Relaxed crystal structures

Sm2SCl4 (C2/c), relaxed in PBE:
{"group": "C2/c", "cell": {"a": 15.393, "b": 6.481, "c": 7.051, "beta": 98.09}, "sites": [["Sm", "8f", 0.107, 0.207, 0.0774], ["S", "4e", 0, 0.9373, 0.25], ["Cl", "8f", 0.0884, 0.3976, 0.4232], ["Cl", "8f", 0.2193, 0.0787, 0.822]]}

BiSCl (Pnma), relaxed in PBE:
{"group": "Pnma", "cell": {"a": 7.683, "b": 3.991, "c": 11.726}, "sites": [["Bi", "4c", 0.1073, 0.25, 0.127], ["S", "4c", 0.8049, 0.25, 0.0219], ["Cl", "4c", 0.5666, 0.25, 0.7691]]}

Re3S2Cl5 (I-4), relaxed in PBE:
{"group": "I-4", "cell": {"a": 9.326, "c": 16.195}, "sites": [["Re", "4e", 0, 0, 0.1138], ["Re", "8g", 0.1767, 0.0887, 0.0002], ["S", "8g", 0.081, 0.2457, 0.1053], ["Cl", "8g", 0.0837, 0.2503, 0.8927], ["Cl", "4e", 0, 0, 0.2583], ["Cl", "8g", 0.4002, 0.2022, 0.0012]]}

Re3S2Cl5 (R3), no spin, relaxed in PBE:
{"group": "R3", "cell": {"a": 9.9, "c": 22.605}, "sites": [["Re", "9b", 0.1529, 0.151, 0.0449], ["Re", "9b", 0.8471, 0.8488, 0.9508], ["Cl", "9b", 0.3493, 0.3447, 0.1041], ["Cl", "9b", 0.6537, 0.6562, 0.8912], ["S", "3a", 0, 0, 0.1285], ["S", "9b", 0.2828, 0.2798, 0.9542], ["Cl", "3a", 0, 0, 0.8648], ["Cl", "9b", 0.7112, 0.715, 0.0425]]}

WSCl4 (I4), relaxed in PBE:
{"group": "I4", "cell": {"a": 8.156, "c": 7.078}, "sites": [["W", "2a", 0, 0, 0], ["S", "2a", 0, 0, 0.2969], ["Cl", "8c", 0.266, 0.0614, 0.9189]]}

ScSCl (Pmmn), relaxed in PBE:
{"group": "Pmmn", "origin": 2, "cell": {"a": 3.694, "b": 5.112, "c": 8.629}, "sites": [["Sc", "2b", 0.25, 0.75, 0.1223], ["S", "2a", 0.25, 0.25, 0.0868], ["Cl", "2a", 0.75, 0.75, 0.3203]]}

Hg3Ga2S2Cl8 (P-3m1), relaxed in PBE:
{"group": "P-3m1", "cell": {"a": 7.532, "c": 10.323}, "sites": [["Hg", "3e", 0.5, 0, 0], ["Ga", "2d", "1/3", "2/3", 0.317], ["S", "2d", "1/3", "2/3", 0.8943], ["Cl", "2d", "1/3", "2/3", 0.5244], ["Cl", "6i", 0.1759, 0.8241, 0.2294]]}

Hg3Nb2S2Cl12 (R-3m), relaxed in PBE:
{"group": "R-3m", "cell": {"a": 7.49, "c": 40.627}, "sites": [["Hg", "9e", 0.5, 0, 0], ["S", "6c", 0, 0, 0.6392], ["Nb", "6c", 0, 0, 0.7617], ["Cl", "18h", 0.366, 0.183, 0.0573], ["Cl", "18h", 0.9692, 0.4846, 0.1244]]}

Au3GaSCl4 (Cmcm), no spin, relaxed in PBE:
{"group": "Cmcm", "cell": {"a": 10.401, "b": 16.518, "c": 7.707}, "sites": [["Au", "4a", 0, 0, 0], ["Au", "8g", 0.1648, 0.1663, 0.25], ["S", "4c", 0, 0.0765, 0.25], ["Ga", "4c", 0, 0.6748, 0.25], ["Cl", "8g", 0.3286, 0.264, 0.25], ["Cl", "8f", 0, 0.6121, 0.0064]]}

Pt2SCl2 (I-4m2), no spin, relaxed in PBE:
{"group": "I-4m2", "cell": {"a": 3.477, "c": 20.03}, "sites": [["S", "2a", 0, 0, 0], ["Pt", "4f", 0, 0.5, 0.0732], ["Cl", "4e", 0, 0, 0.1553]]}

Bi2AlS2Cl5 (P-1), relaxed in PBE:
{"group": "P-1", "cell": {"a": 6.874, "b": 7.934, "c": 13.19, "alpha": 90.48, "beta": 94.06, "gamma": 72.95}, "sites": [["Bi", "2i", 0.2108, 0.8245, 0.0922], ["Bi", "2i", 0.1959, 0.3244, 0.088], ["S", "2i", 0.9332, 0.1422, 0.1101], ["S", "2i", 0.9271, 0.6461, 0.1062], ["Cl", "1d", 0.5, 0, 0], ["Cl", "1e", 0.5, 0.5, 0], ["Al", "2i", 0.489, 0.7513, 0.3697], ["Cl", "2i", 0.3908, -0.0081, 0.2691], ["Cl", "2i", 0.3538, 0.5746, 0.272], ["Cl", "2i", 0.8097, 0.6503, 0.3779], ["Cl", "2i", 0.3412, 0.8008, 0.5058]]}
